Relaxed crystal structures

ZrO2 (Pca21), relaxed in PBE:
{"group": "Pca2_1", "cell": {"a": 5.324, "b": 5.098, "c": 5.128}, "sites": [["Zr", "4a", 0.0306, 0.2657, 0.25], ["O", "4a", 0.3644, 0.0649, 0.1045], ["O", "4a", 0.2258, 0.5345, 0.0016]]}

ZrO2 (P42/nmc), relaxed in PBE:
{"group": "P4_2/nmc", "origin": 1, "cell": {"a": 3.621, "c": 5.282}, "sites": [["Zr", "2a", 0, 0, 0], ["O", "4d", 0, 0.5, 0.1929]]}

ZrO2 (Pnma), relaxed in PBE:
{"group": "Pnma", "cell": {"a": 5.597, "b": 3.375, "c": 6.548}, "sites": [["Zr", "4c", 0.249, 0.25, 0.107], ["O", "4c", 0.3611, 0.25, 0.4229], ["O", "4c", 0.0211, 0.75, 0.3414]]}

ZrO2 (C2/m), relaxed in PBE:
{"group": "C2/m", "cell": {"a": 13.319, "b": 4.006, "c": 7.098, "beta": 107.15}, "sites": [["Zr", "4i", 0.1923, 0, 0.2864], ["Zr", "4i", 0.1011, 0, 0.7117], ["O", "4i", 0.1294, 0, 0.004], ["O", "4i", 0.2609, 0, 0.6477], ["O", "4i", 0.0587, 0, 0.3773], ["O", "4i", 0.3559, 0, 0.2895]]}

ZrO2 (P42/mnm), relaxed in PBE:
{"group": "P4_2/mnm", "cell": {"a": 4.901, "c": 3.264}, "sites": [["Zr", "2a", 0, 0, 0], ["O", "4f", 0.3059, 0.3059, 0]]}

ZrO2 (Pbcn), relaxed in PBE:
{"group": "Pbcn", "cell": {"a": 4.99, "b": 5.801, "c": 5.273}, "sites": [["Zr", "4c", 0, 0.1829, 0.25], ["O", "8d", 0.2753, 0.3934, 0.424]]}
